Relaxed structures from a DFT study of these cases:
- (cyclopentadienyl)tris(dimethylamido)hafnium adsorbed on a full inhibitor layer of trimethylamine (bound by NMe3 → C3H8N* + ½ H2; 3.2 per nm²) on bare Ru(0001)
- the reaction HfCp(NMe2)3 → C11H22HfN3* + H* (by C-H scission; HfCp(NMe2)3 = (cyclopentadienyl)tris(dimethylamido)hafnium) at a full inhibitor layer of trimethylamine (bound by NMe3 → C3H8N* + ½ H2; 3.2 per nm²) on bare Ru(0001)
- the reaction [C3H8N]* + HfCp(NMe2)3 → NMe2* + [C3H8N]Hf(C5H5)(NMe2)2* (HfCp(NMe2)3 = (cyclopentadienyl)tris(dimethylamido)hafnium) at a full inhibitor layer of trimethylamine (bound by NMe3 → C3H8N* + ½ H2; 3.2 per nm²) on bare Ru(0001)
- the reaction HfCp(NMe2)3 → Hf(C5H5)(NMe2)2* + NMe2* (HfCp(NMe2)3 = (cyclopentadienyl)tris(dimethylamido)hafnium) at a full inhibitor layer of trimethylamine (bound by NMe3 → C3H8N* + ½ H2; 3.2 per nm²) on bare Ru(0001)
- (cyclopentadienyl)tris(dimethylamido)hafnium adsorbed on a full inhibitor layer of trimethylamine (bound by NMe3 → C3H8N* + ½ H2; 3.2 per nm²), less one molecule per cell, on bare Ru(0001)
- the reaction HfCp(NMe2)3 → C11H22HfN3* + H* (by C-H scission; HfCp(NMe2)3 = (cyclopentadienyl)tris(dimethylamido)hafnium) at a full inhibitor layer of trimethylamine (bound by NMe3 → C3H8N* + ½ H2; 3.2 per nm²), less one molecule per cell, on bare Ru(0001)
- the reaction HfCp(NMe2)3 → Hf(C5H5)(NMe2)2* + NMe2* (HfCp(NMe2)3 = (cyclopentadienyl)tris(dimethylamido)hafnium) at a full inhibitor layer of trimethylamine (bound by NMe3 → C3H8N* + ½ H2; 3.2 per nm²), less one molecule per cell, on bare Ru(0001)
- the reaction [C3H8N]* + HfCp(NMe2)3 → NMe2* + [C3H8N]Hf(C5H5)(NMe2)2* (HfCp(NMe2)3 = (cyclopentadienyl)tris(dimethylamido)hafnium) at a full inhibitor layer of trimethylamine (bound by NMe3 → C3H8N* + ½ H2; 3.2 per nm²), less one molecule per cell, on bare Ru(0001)

They can include metastable forms and reference structures, such as a clean host or a free molecule. Learned potentials proposed many of the starting structures, and made any amorphous part.

A slab (C23H55HfN7Ru100), relaxed in r2SCAN+rVV10 with the first 50 atoms held:
186
Lattice="13.485 0 0 -6.7425 11.6784 0 0 0 27.5" pbc="T T F"
Ru 0 1.557 6
Ru 2.697 1.557 6
Ru 5.394 1.557 6
Ru 8.091 1.557 6
Ru 10.788 1.557 6
Ru -1.349 3.893 6
Ru 1.348 3.893 6
Ru 4.045 3.893 6
Ru 6.742 3.893 6
Ru 9.439 3.893 6
Ru -2.697 6.229 6
Ru 0 6.229 6
Ru 2.697 6.229 6
Ru 5.394 6.229 6
Ru 8.091 6.229 6
Ru -4.046 8.564 6
Ru -1.349 8.564 6
Ru 1.348 8.564 6
Ru 4.045 8.564 6
Ru 6.742 8.564 6
Ru -5.394 10.9 6
Ru -2.697 10.9 6
Ru 0 10.9 6
Ru 2.697 10.9 6
Ru 5.394 10.9 6
Ru 1.348 0.779 8.126
Ru 4.045 0.779 8.126
Ru 6.742 0.779 8.126
Ru 9.439 0.779 8.126
Ru 12.136 0.779 8.126
Ru 0 3.114 8.126
Ru 2.697 3.114 8.126
Ru 5.394 3.114 8.126
Ru 8.091 3.114 8.126
Ru 10.788 3.114 8.126
Ru -1.349 5.45 8.126
Ru 1.348 5.45 8.126
Ru 4.045 5.45 8.126
Ru 6.742 5.45 8.126
Ru 9.439 5.45 8.126
Ru -2.697 7.786 8.126
Ru 0 7.786 8.126
Ru 2.697 7.786 8.126
Ru 5.394 7.786 8.126
Ru 8.091 7.786 8.126
Ru -4.046 10.121 8.126
Ru -1.349 10.121 8.126
Ru 1.348 10.121 8.126
Ru 4.045 10.121 8.126
Ru 6.742 10.121 8.126
Ru 5.383 1.549 10.219
Ru -0.001 1.561 10.225
Ru 2.716 1.55 10.224
Ru 1.34 3.912 10.213
Ru 6.741 3.888 10.239
Ru 5.377 6.232 10.248
Ru 8.091 6.227 10.247
Ru -4.052 8.56 10.249
Ru 4.039 8.563 10.239
Ru -5.387 10.897 10.228
Ru -2.697 10.904 10.238
Ru 0.005 10.894 10.233
Ru 2.704 10.9 10.248
Ru 8.095 1.557 10.262
Ru 10.785 1.555 10.257
Ru -1.341 3.899 10.252
Ru 4.039 3.92 10.255
Ru 9.428 3.899 10.263
Ru -2.708 6.22 10.257
Ru 0.021 6.24 10.292
Ru 2.665 6.227 10.28
Ru 1.35 8.541 10.266
Ru -1.336 8.553 10.256
Ru 6.746 8.567 10.256
Ru 5.396 10.89 10.26
Ru 6.747 0.742 12.266
Ru 1.308 0.766 12.273
Ru 4.06 0.815 12.346
Ru 12.189 0.788 12.294
Ru 2.703 3.137 12.266
Ru 5.382 3.103 12.301
Ru 8.164 3.081 12.331
Ru 10.77 3.144 12.299
Ru 0.047 3.153 12.285
Ru 4.045 5.432 12.301
Ru 6.698 5.428 12.268
Ru -1.376 5.459 12.282
Ru -2.692 7.801 12.267
Ru 5.402 7.777 12.27
Ru 8.121 7.766 12.331
Ru -4.005 10.133 12.277
Ru -1.362 10.119 12.266
Ru 4.049 10.138 12.265
Ru 6.797 10.101 12.348
Ru 1.346 10.152 12.251
Ru 9.439 0.744 12.367
Ru 9.395 5.473 12.389
Ru 2.754 7.806 12.438
Ru -0.011 7.847 12.458
Ru 1.28 5.415 12.701
H 5.68 2.56 14.04
C 0.308 0.428 14.113
H 12.662 0.565 14.149
C 4.99 1.618 14.11
H 2.337 2.494 14.062
C 9.314 2.766 14.116
N 0.679 3.909 14.144
H 5.755 0.799 14.212
H 10.391 3.169 14.162
H 6.535 5.741 14.264
H 5.408 8.151 14.302
H 3.805 10.234 14.343
H -4.134 10.875 14.289
C 8.464 7.369 14.394
N 3.286 8.163 14.544
N 9.41 1.379 14.64
H -1.331 4.311 14.601
H -2.276 7.81 14.642
H -1.38 9.941 14.619
N 7.249 10.71 14.564
C 1.861 3.273 14.73
N 8.61 5.92 14.687
H 4.63 6.569 14.722
H -4.1 7.851 14.716
N -0.22 8.19 14.668
H 0.359 10.231 14.654
H 7.342 1.202 14.812
H 2.149 9.906 14.828
H 0.637 1.118 14.906
H 8.867 3.401 14.889
Hf 1.551 7.017 14.882
C 4.594 7.644 14.893
H 11.457 1.523 15.03
H 2.614 3.989 15.038
C 7.286 5.394 15.006
H -1.273 6.403 14.996
H 7.651 7.774 15.021
C 3.168 9.545 14.954
C -0.419 9.578 15.045
C -0.432 3.942 15.101
H 7.268 4.309 15.054
C -4.868 10.581 15.065
C -1.374 7.473 15.178
C 8.222 1.077 15.43
N 4.358 1.799 15.421
H -0.638 2.923 15.45
H 4.695 3.859 15.443
H -4.68 9.574 15.424
H 5.345 10.486 15.381
C 10.546 1.268 15.557
H 1.602 2.642 15.592
H -2.993 5.905 15.623
C 6.375 10.392 15.693
H -2.508 11.421 15.725
H 8.264 0.056 15.808
C 9.458 5.704 15.87
H 4.852 7.856 15.941
H -4.722 11.295 15.889
H 10.617 0.255 15.952
H -0.238 4.556 15.977
H 6.933 5.813 15.966
H 6.563 9.375 16.039
H 3.477 9.688 16
C 4.774 3.002 16.118
H -0.489 9.693 16.139
H 9.38 4.672 16.213
C 4.518 0.639 16.272
H 8.152 1.766 16.289
H -1.529 7.662 16.252
H 10.415 1.964 16.401
H 5.819 2.943 16.479
H 6.566 11.09 16.524
H 5.563 0.515 16.616
H 9.138 6.368 16.687
H 1.583 4.369 16.893
H 3.871 5.738 16.87
H 4.127 3.169 16.984
C 1.673 5.434 17.003
C 2.885 6.155 17.015
H 3.882 0.732 17.156
C 0.621 6.335 17.266
C 2.578 7.499 17.306
H -0.423 6.082 17.366
C 1.182 7.619 17.44
H 3.29 8.301 17.416
H 0.641 8.526 17.667

A slab (C12H32N4Ru100), relaxed in r2SCAN+rVV10 with the first 50 atoms held:
148
Lattice="13.485 0 0 -6.7425 11.6784 0 0 0 25" pbc="T T F"
Ru 0 1.557 6
Ru 2.697 1.557 6
Ru 5.394 1.557 6
Ru 8.091 1.557 6
Ru 10.788 1.557 6
Ru -1.349 3.893 6
Ru 1.348 3.893 6
Ru 4.045 3.893 6
Ru 6.742 3.893 6
Ru 9.439 3.893 6
Ru -2.697 6.229 6
Ru 0 6.229 6
Ru 2.697 6.229 6
Ru 5.394 6.229 6
Ru 8.091 6.229 6
Ru -4.046 8.564 6
Ru -1.349 8.564 6
Ru 1.348 8.564 6
Ru 4.045 8.564 6
Ru 6.742 8.564 6
Ru -5.394 10.9 6
Ru -2.697 10.9 6
Ru 0 10.9 6
Ru 2.697 10.9 6
Ru 5.394 10.9 6
Ru 1.348 0.779 8.126
Ru 4.045 0.779 8.126
Ru 6.742 0.779 8.126
Ru 9.439 0.779 8.126
Ru 12.136 0.779 8.126
Ru 0 3.114 8.126
Ru 2.697 3.114 8.126
Ru 5.394 3.114 8.126
Ru 8.091 3.114 8.126
Ru 10.788 3.114 8.126
Ru -1.349 5.45 8.126
Ru 1.348 5.45 8.126
Ru 4.045 5.45 8.126
Ru 6.742 5.45 8.126
Ru 9.439 5.45 8.126
Ru -2.697 7.786 8.126
Ru 0 7.786 8.126
Ru 2.697 7.786 8.126
Ru 5.394 7.786 8.126
Ru 8.091 7.786 8.126
Ru -4.046 10.121 8.126
Ru -1.349 10.121 8.126
Ru 1.348 10.121 8.126
Ru 4.045 10.121 8.126
Ru 6.742 10.121 8.126
Ru 0.008 1.561 10.235
Ru 2.712 1.559 10.239
Ru 1.34 3.898 10.248
Ru -2.696 6.22 10.242
Ru 2.7 6.228 10.247
Ru -4.056 8.565 10.244
Ru -1.334 8.568 10.249
Ru 6.735 8.561 10.242
Ru -5.386 10.903 10.242
Ru -2.697 10.9 10.225
Ru -0.005 10.892 10.245
Ru 5.392 10.891 10.246
Ru 5.385 1.551 10.257
Ru 8.091 1.561 10.251
Ru 10.783 1.552 10.261
Ru -1.352 3.892 10.263
Ru 4.046 3.901 10.254
Ru 6.733 3.9 10.254
Ru 9.43 3.888 10.262
Ru -0.005 6.236 10.252
Ru 5.389 6.235 10.264
Ru 8.087 6.234 10.259
Ru 1.35 8.557 10.257
Ru 4.049 8.564 10.259
Ru 2.71 10.889 10.252
Ru 6.753 0.729 12.271
Ru 9.429 0.731 12.341
Ru 1.289 0.781 12.326
Ru 12.184 0.787 12.301
Ru 2.663 3.142 12.288
Ru 5.396 3.099 12.344
Ru 8.154 3.1 12.335
Ru 10.778 3.129 12.322
Ru -0.014 3.17 12.284
Ru -1.306 5.444 12.294
Ru 1.329 5.48 12.296
Ru 4.054 5.479 12.302
Ru 6.713 5.46 12.298
Ru 9.427 5.452 12.348
Ru -2.704 7.82 12.307
Ru 0.013 7.801 12.308
Ru 2.715 7.776 12.309
Ru 5.391 7.768 12.304
Ru 8.165 7.788 12.344
Ru -1.331 10.117 12.291
Ru 1.356 10.079 12.291
Ru 4.031 10.087 12.299
Ru 6.779 10.1 12.344
Ru -4 10.176 12.279
Ru 4.038 0.817 12.375
C 0.16 0.45 14.119
C -4.123 7.435 14.108
H 12.53 0.716 14.168
H 5.263 2.633 14.174
C 9.211 2.678 14.157
H 2.037 2.862 14.202
H 10.313 2.96 14.249
H -3.016 7.749 14.193
H 7.072 1.322 14.31
C 4.519 1.689 14.267
N 9.15 1.241 14.504
N 9.306 6.012 14.528
N 6.988 10.7 14.509
H 7.205 6.139 14.614
H -4.378 10.709 14.598
H 5.192 0.935 14.682
H 3.287 4.059 14.787
H 4.94 10.384 14.824
H 0.558 1.104 14.913
H -2.114 5.83 14.892
H -4.546 8.065 14.897
C 7.818 0.895 14.998
C 2.738 3.132 15.035
H 8.763 3.275 14.963
H 0.965 11.493 15.08
C 8.038 5.803 15.243
C -5.243 10.506 15.245
H 11.108 1.162 15.251
N 3.599 2.019 15.314
C -3.058 5.674 15.421
C 5.88 10.238 15.357
H 7.896 4.756 15.499
H 5.999 9.17 15.542
C 10.105 0.88 15.555
H -5.2 9.495 15.638
H 10.361 4.632 15.728
H 3.318 11.484 15.731
H 2.074 3.341 15.878
H 7.633 1.375 15.973
H -5.196 11.214 16.084
H 8.035 6.402 16.166
H -3.087 6.317 16.313
H 5.865 10.788 16.31
H 9.85 1.412 16.483
C 4.253 2.16 16.607
H 4.96 3.009 16.62
H 4.805 1.248 16.841
H 3.505 2.324 17.385

A slab (C12H32N4Ru100), relaxed in r2SCAN+rVV10 with the first 50 atoms held:
148
Lattice="13.485 0 0 -6.7425 11.6784 0 0 0 25" pbc="T T F"
Ru 0 1.557 6
Ru 2.697 1.557 6
Ru 5.394 1.557 6
Ru 8.091 1.557 6
Ru 10.788 1.557 6
Ru -1.349 3.893 6
Ru 1.348 3.893 6
Ru 4.045 3.893 6
Ru 6.742 3.893 6
Ru 9.439 3.893 6
Ru -2.697 6.229 6
Ru 0 6.229 6
Ru 2.697 6.229 6
Ru 5.394 6.229 6
Ru 8.091 6.229 6
Ru -4.046 8.564 6
Ru -1.349 8.564 6
Ru 1.348 8.564 6
Ru 4.045 8.564 6
Ru 6.742 8.564 6
Ru -5.394 10.9 6
Ru -2.697 10.9 6
Ru 0 10.9 6
Ru 2.697 10.9 6
Ru 5.394 10.9 6
Ru 1.348 0.779 8.126
Ru 4.045 0.779 8.126
Ru 6.742 0.779 8.126
Ru 9.439 0.779 8.126
Ru 12.136 0.779 8.126
Ru 0 3.114 8.126
Ru 2.697 3.114 8.126
Ru 5.394 3.114 8.126
Ru 8.091 3.114 8.126
Ru 10.788 3.114 8.126
Ru -1.349 5.45 8.126
Ru 1.348 5.45 8.126
Ru 4.045 5.45 8.126
Ru 6.742 5.45 8.126
Ru 9.439 5.45 8.126
Ru -2.697 7.786 8.126
Ru 0 7.786 8.126
Ru 2.697 7.786 8.126
Ru 5.394 7.786 8.126
Ru 8.091 7.786 8.126
Ru -4.046 10.121 8.126
Ru -1.349 10.121 8.126
Ru 1.348 10.121 8.126
Ru 4.045 10.121 8.126
Ru 6.742 10.121 8.126
Ru 0.008 1.554 10.241
Ru 2.695 1.562 10.24
Ru 1.347 3.887 10.245
Ru 4.035 3.908 10.243
Ru -2.699 6.236 10.245
Ru 2.698 6.23 10.236
Ru 5.385 6.23 10.245
Ru 8.094 6.221 10.247
Ru -4.034 8.561 10.244
Ru -1.341 8.566 10.224
Ru 5.391 10.891 10.243
Ru 8.079 1.547 10.266
Ru 5.398 1.554 10.252
Ru 10.783 1.563 10.257
Ru -1.361 3.886 10.252
Ru 6.75 3.892 10.254
Ru 9.438 3.887 10.261
Ru -0.009 6.243 10.257
Ru 1.347 8.558 10.26
Ru 4.047 8.56 10.252
Ru 6.729 8.559 10.272
Ru -5.399 10.903 10.251
Ru -2.696 10.905 10.254
Ru -0.001 10.917 10.258
Ru 2.701 10.895 10.252
Ru 4.025 0.738 12.283
Ru 9.45 0.771 12.302
Ru 12.153 0.812 12.313
Ru 2.666 3.115 12.346
Ru 5.386 3.128 12.304
Ru 8.089 3.108 12.311
Ru 10.801 3.117 12.29
Ru -0.023 3.158 12.285
Ru -1.318 5.435 12.289
Ru 1.314 5.473 12.283
Ru 6.75 5.46 12.277
Ru 0 7.785 12.299
Ru 2.704 7.778 12.31
Ru 5.354 7.755 12.306
Ru 8.108 7.792 12.303
Ru -1.372 10.102 12.288
Ru 1.346 10.075 12.291
Ru 4.024 10.082 12.287
Ru 6.732 10.104 12.344
Ru -4.01 10.16 12.285
Ru 6.74 0.737 12.389
Ru 1.282 0.764 12.365
Ru 4.069 5.413 12.384
Ru 9.446 5.423 12.355
Ru -2.75 7.796 12.367
C 0.093 0.42 14.14
C -3.865 7.414 14.148
H 12.487 0.783 14.207
H 5.189 3.479 14.213
C 4.334 4.24 14.158
H 8.536 7.772 14.206
H 9.553 0.832 14.367
N 3.099 3.478 14.486
N 9.559 5.975 14.504
N 6.803 10.658 14.506
C 6.801 0.205 14.564
H 7.948 2.741 14.615
H -1.827 5.87 14.641
H 1.994 5.264 14.66
H -4.585 10.537 14.687
H 0.166 10.798 14.659
H 4.058 1.63 14.762
H 7.48 5.954 14.827
H 4.719 10.578 14.754
H 5.789 0.471 14.874
H 0.531 1.025 14.95
H 4.614 4.924 14.976
H -3.401 8.009 14.952
C 2.138 4.325 15.207
C -2.711 5.549 15.207
H 2.4 10.986 15.234
C 9.081 0.393 15.311
C 3.377 2.29 15.306
H 1.183 3.806 15.289
H 10.782 4.463 15.298
C -5.484 10.308 15.274
C 5.621 10.292 15.302
C 8.398 5.684 15.358
H 5.605 9.212 15.449
N 7.736 0.824 15.452
H 2.449 1.75 15.492
H 7.98 9.25 15.523
C 7.628 2.242 15.572
H 8.377 4.623 15.588
H 6.597 2.542 15.765
H 9.704 0.759 16.13
H 2.528 4.562 16.208
H -2.671 6.015 16.203
H -5.454 10.897 16.203
H 3.833 2.586 16.262
H 8.467 6.262 16.291
H 5.641 10.808 16.274
H 8.275 2.599 16.377

A slab (C23H55HfN7Ru100), relaxed in r2SCAN+rVV10 with the first 50 atoms held:
186
Lattice="13.485 0 0 -6.7425 11.6784 0 0 0 27.5" pbc="T T F"
Ru 0 1.557 6
Ru 2.697 1.557 6
Ru 5.394 1.557 6
Ru 8.091 1.557 6
Ru 10.788 1.557 6
Ru -1.349 3.893 6
Ru 1.348 3.893 6
Ru 4.045 3.893 6
Ru 6.742 3.893 6
Ru 9.439 3.893 6
Ru -2.697 6.229 6
Ru 0 6.229 6
Ru 2.697 6.229 6
Ru 5.394 6.229 6
Ru 8.091 6.229 6
Ru -4.046 8.564 6
Ru -1.349 8.564 6
Ru 1.348 8.564 6
Ru 4.045 8.564 6
Ru 6.742 8.564 6
Ru -5.394 10.9 6
Ru -2.697 10.9 6
Ru 0 10.9 6
Ru 2.697 10.9 6
Ru 5.394 10.9 6
Ru 1.348 0.779 8.126
Ru 4.045 0.779 8.126
Ru 6.742 0.779 8.126
Ru 9.439 0.779 8.126
Ru 12.136 0.779 8.126
Ru 0 3.114 8.126
Ru 2.697 3.114 8.126
Ru 5.394 3.114 8.126
Ru 8.091 3.114 8.126
Ru 10.788 3.114 8.126
Ru -1.349 5.45 8.126
Ru 1.348 5.45 8.126
Ru 4.045 5.45 8.126
Ru 6.742 5.45 8.126
Ru 9.439 5.45 8.126
Ru -2.697 7.786 8.126
Ru 0 7.786 8.126
Ru 2.697 7.786 8.126
Ru 5.394 7.786 8.126
Ru 8.091 7.786 8.126
Ru -4.046 10.121 8.126
Ru -1.349 10.121 8.126
Ru 1.348 10.121 8.126
Ru 4.045 10.121 8.126
Ru 6.742 10.121 8.126
Ru -0.013 1.55 10.235
Ru 10.781 1.557 10.239
Ru 1.347 3.887 10.243
Ru 4.039 3.903 10.244
Ru 6.746 3.886 10.245
Ru -2.704 6.23 10.236
Ru -0.01 6.231 10.248
Ru 2.705 6.228 10.238
Ru 5.392 6.232 10.236
Ru -4.046 8.563 10.235
Ru -1.355 8.573 10.238
Ru 1.355 8.578 10.25
Ru 4.053 8.568 10.238
Ru -5.4 10.893 10.245
Ru 5.407 1.548 10.276
Ru 8.083 1.549 10.266
Ru 2.704 1.565 10.265
Ru -1.364 3.88 10.25
Ru 9.433 3.898 10.271
Ru 8.103 6.223 10.252
Ru 6.738 8.563 10.256
Ru -2.695 10.906 10.257
Ru 0.02 10.906 10.277
Ru 2.684 10.901 10.258
Ru 5.391 10.906 10.255
Ru 4.044 0.738 12.293
Ru 1.335 0.791 12.301
Ru 9.471 0.766 12.307
Ru 2.667 3.138 12.34
Ru 5.378 3.127 12.309
Ru 8.097 3.123 12.303
Ru 10.805 3.083 12.288
Ru -0.033 3.152 12.282
Ru -1.319 5.409 12.268
Ru 1.317 5.434 12.263
Ru 6.767 5.469 12.277
Ru -0.021 7.758 12.269
Ru 2.751 7.753 12.291
Ru 5.409 7.757 12.288
Ru 8.059 7.793 12.272
Ru -4.013 10.123 12.285
Ru -1.406 10.138 12.284
Ru 4.054 10.118 12.274
Ru 12.199 0.785 12.385
Ru 4.088 5.421 12.362
Ru 9.456 5.459 12.384
Ru -2.731 7.773 12.355
Ru 1.368 10.034 12.428
Ru 6.733 10.094 12.353
Ru 6.749 0.767 12.457
C -0.078 0.436 14.149
H 0.149 7.584 14.139
H 1.008 0.8 14.204
H 5.119 3.482 14.215
C 4.318 4.298 14.164
H 2.6 7.684 14.276
C -2.98 7.268 14.411
H 7.957 3.059 14.513
N 3.037 3.606 14.479
H 1.999 5.436 14.539
N 1.3 9.409 14.489
N 6.716 10.673 14.51
H 9.489 1.268 14.564
N 9.77 5.971 14.552
H -0.787 9.101 14.615
C 6.691 0.657 14.695
C 0.17 8.586 14.742
H -4.683 10.582 14.729
H 4.652 10.689 14.738
H 3.794 1.68 14.818
H -1.912 4.912 14.78
H 7.923 6.945 14.793
H 3.369 9.233 14.784
H 5.694 1.057 14.946
H -2.004 7.158 14.892
H -3.531 8.052 14.938
C 2.456 8.657 14.871
H 0.011 11.248 14.867
H -0.534 1.037 14.954
H 4.629 4.954 14.997
C 2.103 4.523 15.141
H 1.127 4.046 15.242
H 10.131 4.002 15.215
C 10.595 4.987 15.266
H 7.924 5.255 15.277
C 8.515 6.17 15.289
C -5.582 10.316 15.295
C 5.526 10.303 15.272
H 2.27 11.399 15.321
C 3.224 2.447 15.351
H 5.466 9.217 15.355
C 9.033 0.8 15.46
C 7.655 2.749 15.534
H 7.907 9.241 15.478
H -2.505 10.557 15.478
N 7.663 1.297 15.635
H 2.248 2.026 15.603
H 6.659 3.145 15.735
H 0.209 8.125 15.748
H 2.377 8.253 15.898
H 2.495 4.806 16.131
H 8.368 3.167 16.242
H 9.631 1.071 16.334
H 3.75 2.747 16.268
H -2.757 5.295 16.315
H 8.73 6.472 16.326
H 5.56 10.758 16.275
H -5.582 10.852 16.256
C -2.336 10.648 16.546
H 1.415 10.041 16.792
H -0.966 8.952 16.991
H 3.181 0.735 17.109
Hf 6.369 0.363 17.277
C -1.517 9.808 17.34
C -2.876 11.636 17.4
C 1.77 10.2 17.822
H 2.868 10.246 17.757
H 7.221 3.887 18.132
N 6.024 2.133 18.231
H 8.129 2.367 18.299
H 4.81 3.85 18.335
H 1.502 9.304 18.409
N 1.209 11.408 18.384
H 3.94 2.321 18.492
C 7.217 2.89 18.595
C 4.866 2.831 18.746
C -1.57 10.262 18.677
C -2.402 11.393 18.715
H -1.036 9.834 19.512
H 4.117 0.304 19.591
H 7.258 3.038 19.683
H 4.915 2.93 19.841
C 1.527 11.56 19.78
H 2.611 11.665 19.937
H 7.781 0.764 20.194
H 1.201 10.686 20.369

A slab (C23H55HfN7Ru100), relaxed in r2SCAN+rVV10 with the first 50 atoms held:
186
Lattice="13.485 0 0 -6.7425 11.6784 0 0 0 27.5" pbc="T T F"
Ru 0 1.557 6
Ru 2.697 1.557 6
Ru 5.394 1.557 6
Ru 8.091 1.557 6
Ru 10.788 1.557 6
Ru -1.349 3.893 6
Ru 1.348 3.893 6
Ru 4.045 3.893 6
Ru 6.742 3.893 6
Ru 9.439 3.893 6
Ru -2.697 6.229 6
Ru 0 6.229 6
Ru 2.697 6.229 6
Ru 5.394 6.229 6
Ru 8.091 6.229 6
Ru -4.046 8.564 6
Ru -1.349 8.564 6
Ru 1.348 8.564 6
Ru 4.045 8.564 6
Ru 6.742 8.564 6
Ru -5.394 10.9 6
Ru -2.697 10.9 6
Ru 0 10.9 6
Ru 2.697 10.9 6
Ru 5.394 10.9 6
Ru 1.348 0.779 8.126
Ru 4.045 0.779 8.126
Ru 6.742 0.779 8.126
Ru 9.439 0.779 8.126
Ru 12.136 0.779 8.126
Ru 0 3.114 8.126
Ru 2.697 3.114 8.126
Ru 5.394 3.114 8.126
Ru 8.091 3.114 8.126
Ru 10.788 3.114 8.126
Ru -1.349 5.45 8.126
Ru 1.348 5.45 8.126
Ru 4.045 5.45 8.126
Ru 6.742 5.45 8.126
Ru 9.439 5.45 8.126
Ru -2.697 7.786 8.126
Ru 0 7.786 8.126
Ru 2.697 7.786 8.126
Ru 5.394 7.786 8.126
Ru 8.091 7.786 8.126
Ru -4.046 10.121 8.126
Ru -1.349 10.121 8.126
Ru 1.348 10.121 8.126
Ru 4.045 10.121 8.126
Ru 6.742 10.121 8.126
Ru -0.012 1.556 10.246
Ru 10.778 1.56 10.232
Ru 1.348 3.885 10.242
Ru 4.04 3.898 10.242
Ru 6.742 3.886 10.247
Ru -2.703 6.238 10.234
Ru -0.004 6.24 10.25
Ru 2.703 6.223 10.236
Ru 5.394 6.227 10.24
Ru -4.045 8.568 10.23
Ru -1.347 8.553 10.25
Ru 1.343 8.573 10.235
Ru 4.059 8.569 10.242
Ru 5.394 10.907 10.248
Ru 2.704 1.562 10.271
Ru 5.396 1.55 10.27
Ru 8.091 1.554 10.257
Ru -1.353 3.89 10.256
Ru 9.432 3.896 10.26
Ru 8.099 6.222 10.255
Ru 6.746 8.559 10.255
Ru -5.4 10.893 10.251
Ru -2.708 10.904 10.26
Ru 0.016 10.904 10.264
Ru 2.693 10.909 10.255
Ru 4.058 0.736 12.3
Ru 1.326 0.786 12.313
Ru 6.76 0.779 12.328
Ru 9.442 0.776 12.304
Ru -0.023 3.147 12.283
Ru 2.664 3.135 12.349
Ru 5.387 3.117 12.323
Ru 8.097 3.099 12.304
Ru 10.796 3.068 12.288
Ru 1.338 5.443 12.265
Ru -1.328 5.472 12.31
Ru 6.772 5.46 12.285
Ru 5.417 7.744 12.289
Ru 0.087 7.83 12.348
Ru 2.76 7.761 12.273
Ru 8.081 7.785 12.284
Ru -4.011 10.094 12.294
Ru -1.398 10.148 12.283
Ru 4.043 10.125 12.28
Ru 6.723 10.087 12.345
Ru 12.188 0.791 12.373
Ru 4.085 5.42 12.365
Ru 9.428 5.427 12.363
Ru -2.688 7.759 12.367
Ru 1.344 10.084 12.389
C -2.362 6.59 14.138
N 0.819 8.86 14.077
C -0.186 0.373 14.165
H 0.907 0.689 14.247
H 5.11 3.471 14.247
C 4.302 4.273 14.169
H -1.446 5.906 14.217
H 2.771 7.883 14.274
N 3.019 3.586 14.483
H 1.981 5.417 14.506
N 9.95 5.751 14.486
H 4.432 10.598 14.543
N 6.541 10.602 14.491
H -1.023 9.792 14.589
H 11.103 4.007 14.731
H 8.729 7.438 14.695
H 3.775 1.659 14.869
H -2.151 7.318 14.935
C 1.915 8.295 14.86
H -4.888 10.439 14.877
H 12.83 0.973 14.963
H 4.6 4.957 14.981
H 6.835 0.172 15.128
H 8.967 1.494 15.118
C 2.082 4.513 15.124
C -0.18 9.262 15.054
C 5.28 10.22 15.135
H 5.739 1.552 15.198
H 1.107 4.038 15.231
C 8.959 6.521 15.246
H 5.222 9.133 15.21
H 7.373 3.377 15.262
C 10.331 4.566 15.269
C 3.179 2.425 15.368
H 9.464 3.925 15.395
H 8.046 5.935 15.359
C -5.834 10.211 15.371
H 1.556 7.472 15.494
H 2.36 9.068 15.504
H 2.193 2.009 15.581
H -0.573 8.37 15.562
H 7.6 9.138 15.558
C 6.374 0.902 15.799
H 0.258 9.916 15.818
H -2.817 10.797 15.814
H 2.469 4.815 16.11
H 5.217 10.672 16.137
C 8.759 1.275 16.178
H 9.366 6.788 16.233
H 8.862 0.201 16.34
H 3.669 2.725 16.306
C 7.219 3.12 16.323
H -2.765 4.873 16.252
H -5.894 10.753 16.326
N 7.397 1.684 16.525
H 6.205 3.397 16.613
H 9.485 1.8 16.804
H 7.922 3.681 16.941
C -2.741 10.8 16.893
H -1.453 9.041 17.305
H 2.789 0.886 17.482
C -2.015 9.879 17.681
C 3.409 0.054 17.774
Hf 5.897 0.426 17.92
H 1.972 9.325 18.375
H 0.234 9.05 18.496
N 0.825 11.077 18.612
H 2.915 11.431 18.654
H 8.659 1.184 18.909
N 5.487 2.248 18.851
H 3.372 2.318 18.92
H 4.169 3.892 18.906
C 1.047 9.668 18.867
H 7.54 2.721 19.025
H 6.466 4.121 19.022
C -2.154 10.244 19.041
C 8.725 0.118 19.115
C -2.971 11.389 19.099
C 4.244 2.858 19.28
C 6.567 3.077 19.358
H 1.169 9.46 19.942
H -1.7 9.745 19.884
H 3.491 0.241 19.996
H 2.094 11.67 20.202
H 4.174 2.92 20.379
H 6.576 3.097 20.458
